Relaxed surfaces of CdZn4O5 (I-4m2)

Miller indices refer to the conventional cell with roughly a = 3.3 Å, c = 23.8 Å. A slab's termination, or an adsorbate's site, needn't be the most stable one. Unless it was free, the lattice is the bulk crystal's, which may come from another functional.

A (1 1 10) slab (5 Cd, 25 O and 20 Zn atoms), relaxed in r2SCAN:
50
Lattice="4.6318 0 0 0 16.4829 0 0 0 21.3523" pbc="T T F"
O 1.451 0.042 7.113
Cd 2.158 1.976 7.246
O 1.083 3.739 7.342
O 1.207 6.887 7.5
O 1.249 13.263 7.45
Zn 2.162 14.869 7.524
O 1.219 10.084 7.564
Zn 2.087 5.265 7.693
Zn 2.113 8.478 7.763
Zn 2.147 11.676 7.774
Cd 0.053 0.252 8.803
O 3.581 14.866 8.857
O 3.497 2.06 8.997
Zn 0.013 3.64 8.987
O 3.489 5.247 9.032
Zn 0.001 6.85 9.036
Zn 0.051 13.256 9.003
O 3.511 8.46 9.119
Zn 0.024 10.063 9.109
O 3.525 11.666 9.136
Zn 2.346 2.012 10.595
O 1.183 3.621 10.602
Zn 2.324 5.229 10.643
O 1.189 13.231 10.646
O 1.189 0.424 10.706
O 1.163 6.827 10.676
Zn 2.324 8.426 10.71
Cd 2.366 15.069 10.676
O 1.183 10.034 10.751
Zn 2.346 11.643 10.757
O 3.525 1.988 12.216
Zn 0.024 3.592 12.243
O 3.511 5.195 12.233
Zn 0.051 0.399 12.349
Zn 0.001 6.805 12.317
O 3.489 8.408 12.32
Zn 0.013 10.015 12.366
O 3.497 11.595 12.356
Cd 0.053 13.403 12.55
O 3.581 15.271 12.495
Zn 2.147 1.979 13.579
Zn 2.113 5.177 13.589
Zn 2.087 8.39 13.659
O 1.219 3.57 13.788
Zn 2.162 15.269 13.828
O 1.249 0.392 13.902
O 1.207 6.767 13.852
O 1.083 9.916 14.01
Cd 2.158 11.679 14.106
O 1.451 13.613 14.239

A (1 1 10) slab with H added as an adsorbate (10 Cd, 1 H, 50 O and 40 Zn atoms), relaxed in r2SCAN with the first 60 atoms held:
101
Lattice="9.2637 0 0 0 16.4829 0 0 0 21.3523" pbc="T T F"
O 1.451 0.042 5.863
O 6.082 0.042 5.863
Cd 2.158 1.976 5.996
Cd 6.79 1.976 5.996
O 1.083 3.739 6.092
O 5.715 3.739 6.092
O 1.249 13.263 6.2
O 5.881 13.263 6.2
O 1.207 6.887 6.25
O 5.838 6.887 6.25
O 1.219 10.084 6.314
O 5.851 10.084 6.314
Zn 2.162 14.869 6.274
Zn 6.794 14.869 6.274
Zn 2.087 5.265 6.443
Zn 6.719 5.265 6.443
Zn 2.113 8.478 6.513
Zn 6.744 8.478 6.513
Zn 2.147 11.676 6.524
Zn 6.779 11.676 6.524
Cd 0.053 0.252 7.553
Cd 4.685 0.252 7.553
O 3.581 14.866 7.607
O 8.213 14.866 7.607
O 3.497 2.06 7.747
O 8.128 2.06 7.747
Zn 0.013 3.64 7.737
Zn 4.645 3.64 7.737
O 3.489 5.247 7.782
O 8.12 5.247 7.782
Zn 0.001 6.85 7.786
Zn 4.633 6.85 7.786
Zn 0.051 13.256 7.753
Zn 4.683 13.256 7.753
O 3.511 8.46 7.869
O 8.143 8.46 7.869
Zn 0.024 10.063 7.859
Zn 4.656 10.063 7.859
O 3.525 11.666 7.886
O 8.157 11.666 7.886
Zn 2.346 2.012 9.345
Zn 6.978 2.012 9.345
O 1.183 3.621 9.352
O 5.815 3.621 9.352
Zn 2.324 5.229 9.393
Zn 6.956 5.229 9.393
O 1.163 6.827 9.426
O 5.795 6.827 9.426
O 1.189 13.231 9.396
O 5.821 13.231 9.396
Cd 2.366 15.069 9.426
Cd 6.998 15.069 9.426
O 1.189 0.424 9.456
O 5.821 0.424 9.456
Zn 2.324 8.426 9.46
Zn 6.956 8.426 9.46
O 1.183 10.034 9.501
O 5.815 10.034 9.501
Zn 2.346 11.643 9.507
Zn 6.978 11.643 9.507
Zn 9.22 0.391 10.94
O 3.551 1.968 10.964
O 8.155 2.004 11.001
Zn 0.017 3.619 10.979
Zn 4.672 3.619 10.977
O 3.483 5.181 11.01
O 8.137 5.202 10.996
Zn 4.736 0.389 11.1
Zn 4.619 6.81 11.061
Zn 9.26 6.825 11.06
O 3.477 8.411 11.079
O 8.108 8.413 11.079
Zn 0.01 10.016 11.112
Zn 4.632 10.028 11.115
O 3.463 11.609 11.134
O 8.114 11.593 11.117
Cd 0.035 13.39 11.281
Cd 4.712 13.374 11.288
O 3.59 15.292 11.263
O 8.214 15.286 11.3
Zn 6.753 2.005 12.345
Zn 2.223 2.101 12.269
Zn 6.736 5.203 12.345
Zn 2.079 5.187 12.357
Zn 2.075 8.404 12.417
Zn 6.698 8.406 12.41
O 1.167 3.56 12.594
O 5.83 3.592 12.551
O 1.184 6.777 12.615
O 5.814 6.78 12.607
Zn 2.254 15.095 12.556
Zn 6.761 15.244 12.609
O 1.323 0.386 12.692
O 5.893 0.398 12.686
O 1.059 9.926 12.773
O 5.688 9.929 12.769
Cd 2.129 11.698 12.882
Cd 6.813 11.667 12.89
O 6.044 13.598 13.021
O 1.316 13.627 13.098
H 0.747 0.446 13.464

A (1 1 10) slab with H added as an adsorbate (10 Cd, 1 H, 50 O and 40 Zn atoms), relaxed in r2SCAN with the first 60 atoms held:
101
Lattice="9.2637 0 0 0 16.4829 0 0 0 21.3523" pbc="T T F"
O 1.451 0.042 5.863
O 6.082 0.042 5.863
Cd 2.158 1.976 5.996
Cd 6.79 1.976 5.996
O 1.083 3.739 6.092
O 5.715 3.739 6.092
O 1.249 13.263 6.2
O 5.881 13.263 6.2
O 1.207 6.887 6.25
O 5.838 6.887 6.25
O 1.219 10.084 6.314
O 5.851 10.084 6.314
Zn 2.162 14.869 6.274
Zn 6.794 14.869 6.274
Zn 2.087 5.265 6.443
Zn 6.719 5.265 6.443
Zn 2.113 8.478 6.513
Zn 6.744 8.478 6.513
Zn 2.147 11.676 6.524
Zn 6.779 11.676 6.524
Cd 0.053 0.252 7.553
Cd 4.685 0.252 7.553
O 3.581 14.866 7.607
O 8.213 14.866 7.607
O 3.497 2.06 7.747
O 8.128 2.06 7.747
Zn 0.013 3.64 7.737
Zn 4.645 3.64 7.737
O 3.489 5.247 7.782
O 8.12 5.247 7.782
Zn 0.001 6.85 7.786
Zn 4.633 6.85 7.786
Zn 0.051 13.256 7.753
Zn 4.683 13.256 7.753
O 3.511 8.46 7.869
O 8.143 8.46 7.869
Zn 0.024 10.063 7.859
Zn 4.656 10.063 7.859
O 3.525 11.666 7.886
O 8.157 11.666 7.886
Zn 2.346 2.012 9.345
Zn 6.978 2.012 9.345
O 1.183 3.621 9.352
O 5.815 3.621 9.352
Zn 2.324 5.229 9.393
Zn 6.956 5.229 9.393
O 1.163 6.827 9.426
O 5.795 6.827 9.426
O 1.189 13.231 9.396
O 5.821 13.231 9.396
Cd 2.366 15.069 9.426
Cd 6.998 15.069 9.426
O 1.189 0.424 9.456
O 5.821 0.424 9.456
Zn 2.324 8.426 9.46
Zn 6.956 8.426 9.46
O 1.183 10.034 9.501
O 5.815 10.034 9.501
Zn 2.346 11.643 9.507
Zn 6.978 11.643 9.507
Zn 9.208 3.589 10.844
O 3.555 2.016 10.961
O 8.16 1.989 11.005
Zn 4.721 3.59 10.996
O 3.539 5.172 10.979
O 8.149 5.195 11.014
Zn 0.036 0.366 11.082
Zn 4.7 0.353 11.079
Zn 4.652 6.84 11.052
Zn 9.257 6.83 11.055
O 3.457 8.39 11.098
O 8.113 8.407 11.083
Zn 0.011 10.029 11.113
Zn 4.632 10.02 11.113
O 3.48 11.594 11.117
O 8.108 11.586 11.116
Cd 0.041 13.39 11.286
Cd 4.652 13.423 11.28
O 3.515 15.304 11.297
O 8.195 15.269 11.272
Zn 2.254 1.799 12.266
Zn 6.756 1.949 12.347
Zn 2.211 5.311 12.286
Zn 6.727 5.204 12.353
Zn 2.052 8.4 12.432
Zn 6.712 8.421 12.419
O 1.308 3.558 12.551
O 5.878 3.572 12.57
O 5.823 6.787 12.612
Zn 6.772 15.241 12.598
Zn 2.09 15.251 12.624
O 1.17 0.412 12.728
O 5.852 0.376 12.668
O 1.155 6.75 12.659
O 1.053 9.92 12.78
O 5.681 9.922 12.771
Cd 2.161 11.683 12.872
Cd 6.773 11.689 12.862
O 1.376 13.6 13.028
O 6.01 13.609 13.005
H 0.754 3.535 13.342

A (1 1 10) slab (10 Cd, 50 O and 40 Zn atoms), relaxed in HSE06+D4 with the first 60 atoms held:
100
Lattice="9.2637 0 0 0 16.4829 0 0 0 21.3523" pbc="T T F"
O 1.451 0.042 5.863
O 6.082 0.042 5.863
Cd 2.158 1.976 5.996
Cd 6.79 1.976 5.996
O 1.083 3.739 6.092
O 5.715 3.739 6.092
O 1.249 13.263 6.2
O 5.881 13.263 6.2
O 1.207 6.887 6.25
O 5.838 6.887 6.25
O 1.219 10.084 6.314
O 5.851 10.084 6.314
Zn 2.162 14.869 6.274
Zn 6.794 14.869 6.274
Zn 2.087 5.265 6.443
Zn 6.719 5.265 6.443
Zn 2.113 8.478 6.513
Zn 6.744 8.478 6.513
Zn 2.147 11.676 6.524
Zn 6.779 11.676 6.524
Cd 0.053 0.252 7.553
Cd 4.685 0.252 7.553
O 3.581 14.866 7.607
O 8.213 14.866 7.607
O 3.497 2.06 7.747
O 8.128 2.06 7.747
Zn 0.013 3.64 7.737
Zn 4.645 3.64 7.737
O 3.489 5.247 7.782
O 8.12 5.247 7.782
Zn 0.001 6.85 7.786
Zn 4.633 6.85 7.786
Zn 0.051 13.256 7.753
Zn 4.683 13.256 7.753
O 3.511 8.46 7.869
O 8.143 8.46 7.869
Zn 0.024 10.063 7.859
Zn 4.656 10.063 7.859
O 3.525 11.666 7.886
O 8.157 11.666 7.886
Zn 2.346 2.012 9.345
Zn 6.978 2.012 9.345
O 1.183 3.621 9.352
O 5.815 3.621 9.352
Zn 2.324 5.229 9.393
Zn 6.956 5.229 9.393
O 1.163 6.827 9.426
O 5.795 6.827 9.426
O 1.189 13.231 9.396
O 5.821 13.231 9.396
Cd 2.366 15.069 9.426
Cd 6.998 15.069 9.426
O 1.189 0.424 9.456
O 5.821 0.424 9.456
Zn 2.324 8.426 9.46
Zn 6.956 8.426 9.46
O 1.183 10.034 9.501
O 5.815 10.034 9.501
Zn 2.346 11.643 9.507
Zn 6.978 11.643 9.507
O 3.522 1.985 10.964
O 8.154 1.985 10.964
Zn 0.019 3.59 10.981
Zn 4.651 3.59 10.981
O 3.508 5.194 10.979
O 8.14 5.194 10.979
Zn 0.043 0.394 11.088
Zn 4.675 0.394 11.088
Zn 4.629 6.804 11.054
Zn 9.261 6.804 11.054
O 3.486 8.408 11.067
O 8.118 8.408 11.067
Zn 0.007 10.013 11.105
Zn 4.638 10.013 11.105
O 3.499 11.6 11.105
O 8.13 11.6 11.105
O 3.578 15.258 11.224
O 8.21 15.258 11.224
Cd 0.045 13.402 11.27
Cd 4.677 13.402 11.27
Zn 2.15 1.976 12.332
Zn 6.782 1.976 12.332
Zn 2.121 5.175 12.343
Zn 6.752 5.175 12.343
Zn 2.092 8.385 12.415
Zn 6.724 8.385 12.415
O 1.221 3.568 12.52
O 5.853 3.568 12.52
O 1.254 0.381 12.631
O 5.886 0.381 12.631
O 1.208 6.765 12.585
O 5.84 6.765 12.585
Zn 2.168 15.259 12.572
Zn 6.8 15.259 12.572
O 1.095 9.921 12.741
O 5.727 9.921 12.741
Cd 2.159 11.677 12.836
Cd 6.791 11.677 12.836
O 1.438 13.598 12.943
O 6.07 13.598 12.943

A (1 1 10) slab with H added as an adsorbate (10 Cd, 1 H, 50 O and 40 Zn atoms), relaxed in HSE06+D4 with the first 60 atoms held:
101
Lattice="9.2637 0 0 0 16.4829 0 0 0 21.3523" pbc="T T F"
O 1.451 0.042 5.863
O 6.082 0.042 5.863
Cd 2.158 1.976 5.996
Cd 6.79 1.976 5.996
O 1.083 3.739 6.092
O 5.715 3.739 6.092
O 1.249 13.263 6.2
O 5.881 13.263 6.2
O 1.207 6.887 6.25
O 5.838 6.887 6.25
O 1.219 10.084 6.314
O 5.851 10.084 6.314
Zn 2.162 14.869 6.274
Zn 6.794 14.869 6.274
Zn 2.087 5.265 6.443
Zn 6.719 5.265 6.443
Zn 2.113 8.478 6.513
Zn 6.744 8.478 6.513
Zn 2.147 11.676 6.524
Zn 6.779 11.676 6.524
Cd 0.053 0.252 7.553
Cd 4.685 0.252 7.553
O 3.581 14.866 7.607
O 8.213 14.866 7.607
O 3.497 2.06 7.747
O 8.128 2.06 7.747
Zn 0.013 3.64 7.737
Zn 4.645 3.64 7.737
O 3.489 5.247 7.782
O 8.12 5.247 7.782
Zn 0.001 6.85 7.786
Zn 4.633 6.85 7.786
Zn 0.051 13.256 7.753
Zn 4.683 13.256 7.753
O 3.511 8.46 7.869
O 8.143 8.46 7.869
Zn 0.024 10.063 7.859
Zn 4.656 10.063 7.859
O 3.525 11.666 7.886
O 8.157 11.666 7.886
Zn 2.346 2.012 9.345
Zn 6.978 2.012 9.345
O 1.183 3.621 9.352
O 5.815 3.621 9.352
Zn 2.324 5.229 9.393
Zn 6.956 5.229 9.393
O 1.163 6.827 9.426
O 5.795 6.827 9.426
O 1.189 13.231 9.396
O 5.821 13.231 9.396
Cd 2.366 15.069 9.426
Cd 6.998 15.069 9.426
O 1.189 0.424 9.456
O 5.821 0.424 9.456
Zn 2.324 8.426 9.46
Zn 6.956 8.426 9.46
O 1.183 10.034 9.501
O 5.815 10.034 9.501
Zn 2.346 11.643 9.507
Zn 6.978 11.643 9.507
Zn 9.21 0.388 10.925
O 3.544 1.97 10.963
O 8.154 2.001 11
Zn 0.014 3.616 10.971
Zn 4.668 3.617 10.967
O 3.486 5.183 11.003
O 8.136 5.2 10.991
Zn 9.256 6.824 11.049
Zn 4.72 0.384 11.086
Zn 4.618 6.812 11.051
O 3.477 8.411 11.075
O 8.108 8.414 11.074
Zn 0.004 10.019 11.104
Zn 4.63 10.026 11.107
O 3.47 11.613 11.128
O 8.118 11.603 11.114
O 3.577 15.282 11.248
Cd 0.034 13.392 11.254
Cd 4.697 13.38 11.255
O 8.213 15.278 11.28
Zn 2.234 2.094 12.287
Zn 6.746 5.199 12.349
Zn 6.755 1.998 12.351
Zn 2.094 5.19 12.358
Zn 2.082 8.402 12.421
Zn 6.709 8.405 12.417
O 5.836 3.589 12.534
O 1.181 3.562 12.574
O 1.189 6.777 12.598
O 5.823 6.779 12.59
Zn 2.26 15.106 12.568
Zn 6.767 15.241 12.6
O 1.331 0.388 12.705
O 5.888 0.391 12.666
O 5.708 9.937 12.749
O 1.076 9.934 12.753
Cd 2.145 11.694 12.862
Cd 6.811 11.676 12.865
O 1.328 13.61 13.046
O 6.03 13.592 12.975
H 0.757 0.453 13.473

A (1 1 10) slab (6 Cd, 30 O and 24 Zn atoms), relaxed in r2SCAN:
60
Lattice="4.6318 0 0 0 16.4829 0 0 0 23.0004" pbc="T T F"
O 1.448 0.055 7.107
Cd 2.16 1.987 7.281
O 1.074 3.743 7.383
O 1.252 13.258 7.369
O 1.2 6.882 7.539
Zn 2.151 14.868 7.485
O 1.217 10.069 7.554
Zn 2.138 11.668 7.728
Zn 2.083 5.264 7.754
Zn 2.114 8.469 7.803
Cd 0.035 0.26 8.777
O 3.575 14.867 8.816
Zn 0.04 13.251 8.908
O 3.482 2.06 9.042
Zn 4.631 3.638 9.019
O 3.481 5.245 9.091
Zn 4.623 6.85 9.065
Zn 0.018 10.055 9.093
O 3.524 11.662 9.084
O 3.503 8.457 9.162
O 1.216 13.229 10.531
O 1.177 3.623 10.634
Cd 2.362 15.087 10.647
O 1.17 0.428 10.688
Zn 2.341 2.012 10.664
Zn 2.326 5.226 10.724
O 1.173 6.829 10.701
O 1.178 10.034 10.733
Zn 2.353 11.628 10.716
Zn 2.33 8.435 10.783
Zn 0.014 3.593 12.218
Zn 0.037 0.4 12.284
O 3.494 1.994 12.267
O 3.489 5.199 12.3
Zn 0.01 6.802 12.276
Zn 0.025 10.015 12.337
O 3.486 11.599 12.313
O 3.493 8.405 12.366
Cd 0.046 13.424 12.354
O 3.531 15.281 12.47
O 1.187 3.571 13.838
O 1.208 0.365 13.916
Zn 2.334 1.973 13.907
Zn 2.307 5.178 13.935
O 1.165 6.783 13.909
Zn 2.315 8.39 13.981
O 1.166 9.968 13.959
Zn 2.355 15.26 14.093
Cd 2.351 11.768 14.223
O 1.259 13.644 14.184
Zn 4.43 3.559 15.197
Zn 4.399 6.764 15.247
Zn 4.453 0.359 15.272
O 3.533 1.959 15.446
O 3.516 5.146 15.462
Zn 4.467 13.642 15.515
O 3.39 8.285 15.617
O 3.568 15.253 15.632
Cd 4.476 10.04 15.72
O 3.764 11.973 15.893

A (1 1 10) slab with CO added as an adsorbate (1 C, 12 Cd, 61 O and 48 Zn atoms), relaxed in r2SCAN with the first 60 atoms held:
122
Lattice="9.2637 0 0 0 16.4829 0 0 0 23.0004" pbc="T T F"
O 1.448 0.055 5.857
O 6.08 0.055 5.857
Cd 2.16 1.987 6.031
Cd 6.792 1.987 6.031
O 1.074 3.743 6.133
O 5.706 3.743 6.133
O 1.252 13.258 6.119
O 5.884 13.258 6.119
Zn 2.151 14.868 6.235
Zn 6.783 14.868 6.235
O 1.2 6.882 6.289
O 5.832 6.882 6.289
O 1.217 10.069 6.304
O 5.849 10.069 6.304
Zn 2.083 5.264 6.504
Zn 6.714 5.264 6.504
Zn 2.138 11.668 6.478
Zn 6.769 11.668 6.478
Zn 2.114 8.469 6.553
Zn 6.746 8.469 6.553
Cd 0.035 0.26 7.527
Cd 4.667 0.26 7.527
O 3.575 14.867 7.566
O 8.207 14.867 7.566
Zn 0.04 13.251 7.658
Zn 4.671 13.251 7.658
O 3.482 2.06 7.792
O 8.114 2.06 7.792
Zn -0.001 3.638 7.769
Zn 4.631 3.638 7.769
O 3.481 5.245 7.841
O 8.113 5.245 7.841
Zn 4.623 6.85 7.815
Zn 9.255 6.85 7.815
Zn 0.018 10.055 7.843
Zn 4.65 10.055 7.843
O 3.524 11.662 7.834
O 8.156 11.662 7.834
O 3.503 8.457 7.912
O 8.135 8.457 7.912
O 1.216 13.229 9.281
O 5.847 13.229 9.281
O 1.17 0.428 9.438
O 5.802 0.428 9.438
Zn 2.341 2.012 9.414
Zn 6.972 2.012 9.414
O 1.177 3.623 9.384
O 5.809 3.623 9.384
Cd 2.362 15.087 9.397
Cd 6.994 15.087 9.397
Zn 2.326 5.226 9.474
Zn 6.958 5.226 9.474
O 1.173 6.829 9.451
O 5.805 6.829 9.451
Zn 2.33 8.435 9.533
Zn 6.962 8.435 9.533
O 1.178 10.034 9.483
O 5.81 10.034 9.483
Zn 2.353 11.628 9.466
Zn 6.984 11.628 9.466
Zn 0.038 0.403 11.03
Zn 4.685 0.401 11.039
O 3.5 1.99 11.012
O 8.125 1.996 11.02
Zn 0.013 3.593 10.965
Zn 4.643 3.593 10.961
O 3.493 5.2 11.042
Zn 0.006 6.796 11.015
Zn 4.638 6.809 11.023
O 8.115 5.195 11.056
O 3.484 8.408 11.121
O 8.132 8.401 11.105
Zn 0.042 10.007 11.116
Zn 4.643 10.021 11.084
O 3.462 11.598 11.085
O 8.133 11.598 11.063
Cd 0.062 13.425 11.127
Cd 4.681 13.405 11.115
O 3.555 15.278 11.201
O 8.179 15.283 11.213
O 1.197 3.573 12.583
O 5.798 3.573 12.584
O 1.176 6.77 12.638
O 1.222 0.38 12.659
O 5.855 0.36 12.665
Zn 2.358 1.981 12.654
Zn 6.952 1.984 12.652
Zn 2.327 5.176 12.676
Zn 6.916 5.177 12.685
O 5.781 6.784 12.657
Zn 2.289 8.408 12.72
Zn 6.962 8.376 12.714
O 5.793 9.933 12.705
O 1.106 9.96 12.777
Zn 2.39 15.277 12.808
Cd 6.955 11.725 12.912
O 5.951 13.641 12.914
O 1.275 13.669 12.942
Zn 7.035 15.26 12.853
Cd 2.32 11.751 13.025
Zn 9.077 3.588 13.931
Zn 4.477 0.365 14.026
Zn 9.1 0.48 14.002
Zn 4.431 3.561 13.963
Zn 9.044 6.701 13.956
Zn 4.386 6.766 13.995
O 3.54 1.956 14.204
O 8.124 2.029 14.206
O 3.509 5.145 14.22
O 8.107 5.133 14.221
Zn 4.51 13.662 14.238
O 8.012 8.204 14.341
O 3.345 8.267 14.376
O 3.586 15.254 14.364
O 8.196 15.395 14.414
Cd 4.461 9.997 14.473
O 3.879 11.962 14.55
Zn 0.151 14.024 14.487
O 8.257 12.242 14.657
Cd 0.019 9.731 14.786
C 0.004 11.772 15.347
O 0.827 12.591 15.795

A (1 1 10) slab with CO added as an adsorbate (1 C, 12 Cd, 61 O and 48 Zn atoms), relaxed in r2SCAN with the first 60 atoms held:
122
Lattice="9.2637 0 0 0 16.4829 0 0 0 23.0004" pbc="T T F"
O 1.448 0.055 5.857
O 6.08 0.055 5.857
Cd 2.16 1.987 6.031
Cd 6.792 1.987 6.031
O 1.074 3.743 6.133
O 5.706 3.743 6.133
O 1.252 13.258 6.119
O 5.884 13.258 6.119
Zn 2.151 14.868 6.235
Zn 6.783 14.868 6.235
O 1.2 6.882 6.289
O 5.832 6.882 6.289
O 1.217 10.069 6.304
O 5.849 10.069 6.304
Zn 2.083 5.264 6.504
Zn 6.714 5.264 6.504
Zn 2.138 11.668 6.478
Zn 6.769 11.668 6.478
Zn 2.114 8.469 6.553
Zn 6.746 8.469 6.553
Cd 0.035 0.26 7.527
Cd 4.667 0.26 7.527
O 3.575 14.867 7.566
O 8.207 14.867 7.566
Zn 0.04 13.251 7.658
Zn 4.671 13.251 7.658
O 3.482 2.06 7.792
O 8.114 2.06 7.792
Zn -0.001 3.638 7.769
Zn 4.631 3.638 7.769
O 3.481 5.245 7.841
O 8.113 5.245 7.841
Zn 4.623 6.85 7.815
Zn 9.255 6.85 7.815
Zn 0.018 10.055 7.843
Zn 4.65 10.055 7.843
O 3.524 11.662 7.834
O 8.156 11.662 7.834
O 3.503 8.457 7.912
O 8.135 8.457 7.912
O 1.216 13.229 9.281
O 5.847 13.229 9.281
O 1.17 0.428 9.438
O 5.802 0.428 9.438
Zn 2.341 2.012 9.414
Zn 6.972 2.012 9.414
O 1.177 3.623 9.384
O 5.809 3.623 9.384
Cd 2.362 15.087 9.397
Cd 6.994 15.087 9.397
Zn 2.326 5.226 9.474
Zn 6.958 5.226 9.474
O 1.173 6.829 9.451
O 5.805 6.829 9.451
Zn 2.33 8.435 9.533
Zn 6.962 8.435 9.533
O 1.178 10.034 9.483
O 5.81 10.034 9.483
Zn 2.353 11.628 9.466
Zn 6.984 11.628 9.466
Zn 0.049 0.397 11.038
Zn 4.67 0.381 11.036
O 3.498 1.99 11.019
O 8.127 1.99 11.016
Zn 0.015 3.581 10.968
Zn 4.649 3.584 10.968
Zn 4.653 6.796 11.017
Zn 9.229 6.784 10.991
O 3.493 5.202 11.06
O 8.101 5.18 11.051
O 3.499 8.393 11.142
O 8.131 8.412 11.105
Zn 4.674 10.031 11.12
Zn 0.016 10.052 11.092
O 3.491 11.586 11.052
O 8.107 11.611 11.058
Cd 0.088 13.405 11.14
Cd 4.689 13.404 11.116
O 3.534 15.267 11.223
O 8.202 15.272 11.193
Zn 2.13 8.373 12.532
O 1.18 3.552 12.592
O 5.82 3.587 12.599
O 1.1 6.734 12.623
O 1.219 0.343 12.67
O 5.866 0.365 12.658
Zn 2.332 1.95 12.656
Zn 6.976 1.977 12.658
Zn 2.279 5.163 12.677
Zn 6.949 5.186 12.693
O 5.816 6.834 12.676
O 1.162 9.999 12.696
Zn 7.021 8.453 12.751
O 5.787 9.955 12.757
Zn 7.042 15.263 12.818
O 5.976 13.647 12.881
Zn 2.354 15.22 12.854
Cd 2.469 11.706 13.046
Cd 7.04 11.741 13.009
O 1.304 13.575 12.967
Zn 4.419 3.556 13.942
Zn 4.435 6.707 13.935
Zn 9.097 0.338 14.034
Zn 4.475 0.374 14.006
Zn 9.056 3.561 13.957
Zn 8.998 6.808 14.031
O 8.182 1.947 14.194
O 3.531 1.96 14.196
O 3.494 5.147 14.21
O 8.155 5.16 14.216
Zn 4.551 13.704 14.222
Zn 9.111 13.561 14.285
O 2.991 7.971 14.413
O 8.066 8.376 14.375
O 8.253 15.205 14.364
O 3.597 15.271 14.372
O 4.004 11.981 14.525
Cd 0.151 9.994 14.719
O 8.443 11.872 14.658
Cd 4.93 10.1 14.771
C 3.119 8.969 15.265
O 2.13 9.487 15.785

A (1 1 10) slab with CO added as an adsorbate (1 C, 12 Cd, 61 O and 48 Zn atoms), relaxed in r2SCAN with the first 60 atoms held:
122
Lattice="9.2637 0 0 0 16.4829 0 0 0 23.0004" pbc="T T F"
O 1.448 0.055 5.857
O 6.08 0.055 5.857
Cd 2.16 1.987 6.031
Cd 6.792 1.987 6.031
O 1.074 3.743 6.133
O 5.706 3.743 6.133
O 1.252 13.258 6.119
O 5.884 13.258 6.119
Zn 2.151 14.868 6.235
Zn 6.783 14.868 6.235
O 1.2 6.882 6.289
O 5.832 6.882 6.289
O 1.217 10.069 6.304
O 5.849 10.069 6.304
Zn 2.083 5.264 6.504
Zn 6.714 5.264 6.504
Zn 2.138 11.668 6.478
Zn 6.769 11.668 6.478
Zn 2.114 8.469 6.553
Zn 6.746 8.469 6.553
Cd 0.035 0.26 7.527
Cd 4.667 0.26 7.527
O 3.575 14.867 7.566
O 8.207 14.867 7.566
Zn 0.04 13.251 7.658
Zn 4.671 13.251 7.658
O 3.482 2.06 7.792
O 8.114 2.06 7.792
Zn -0.001 3.638 7.769
Zn 4.631 3.638 7.769
O 3.481 5.245 7.841
O 8.113 5.245 7.841
Zn 4.623 6.85 7.815
Zn 9.255 6.85 7.815
Zn 0.018 10.055 7.843
Zn 4.65 10.055 7.843
O 3.524 11.662 7.834
O 8.156 11.662 7.834
O 3.503 8.457 7.912
O 8.135 8.457 7.912
O 1.216 13.229 9.281
O 5.847 13.229 9.281
O 1.17 0.428 9.438
O 5.802 0.428 9.438
Zn 2.341 2.012 9.414
Zn 6.972 2.012 9.414
O 1.177 3.623 9.384
O 5.809 3.623 9.384
Cd 2.362 15.087 9.397
Cd 6.994 15.087 9.397
Zn 2.326 5.226 9.474
Zn 6.958 5.226 9.474
O 1.173 6.829 9.451
O 5.805 6.829 9.451
Zn 2.33 8.435 9.533
Zn 6.962 8.435 9.533
O 1.178 10.034 9.483
O 5.81 10.034 9.483
Zn 2.353 11.628 9.466
Zn 6.984 11.628 9.466
Zn 0.03 0.402 11.03
Zn 4.685 0.404 11.043
O 3.502 1.992 11.015
O 8.12 1.993 11.014
Zn 0.01 3.593 10.984
Zn 4.65 3.593 10.961
O 3.497 5.201 11.048
O 8.117 5.201 11.047
Zn 0.005 6.801 11.023
Zn 4.656 6.8 11.034
O 3.498 8.4 11.117
O 8.119 8.404 11.121
Zn 0.021 10.014 11.086
Zn 4.656 10.013 11.085
O 3.488 11.599 11.062
O 8.116 11.6 11.065
Cd 0.04 13.427 11.101
Cd 4.675 13.426 11.1
O 3.538 15.288 11.219
O 8.154 15.283 11.224
Zn 2.32 1.973 12.628
O 1.191 3.571 12.564
O 5.815 3.571 12.59
O 1.205 0.361 12.658
O 5.843 0.401 12.689
Zn 7.009 2.006 12.685
Zn 6.982 5.146 12.709
Zn 2.294 5.178 12.655
O 5.801 6.749 12.679
O 1.162 6.787 12.654
Zn 2.314 8.386 12.729
Zn 6.935 8.371 12.734
O 1.169 9.967 12.706
O 5.797 9.958 12.709
Zn 2.354 15.262 12.837
Zn 6.973 15.277 12.845
O 1.258 13.646 12.931
O 5.887 13.654 12.933
Cd 2.347 11.771 12.968
Cd 6.965 11.771 12.967
Zn 4.424 3.557 13.914
Zn 4.434 0.389 14.018
Zn 9.071 0.371 14.011
Zn 4.383 6.733 13.992
Zn 9.019 6.75 13.991
O 3.483 1.98 14.216
O 8.217 2.002 14.194
Zn 0.02 3.558 14.17
O 3.468 5.124 14.229
O 8.2 5.103 14.207
Zn 9.087 13.645 14.252
Zn 4.457 13.652 14.26
O 3.391 8.266 14.367
O 8.019 8.274 14.367
O 3.568 15.268 14.379
O 8.198 15.26 14.378
Cd 4.462 10.031 14.461
Cd 9.091 10.038 14.451
O 3.77 11.973 14.632
O 8.388 11.974 14.631
C 1.435 3.563 15.758
O 1.99 3.565 16.734
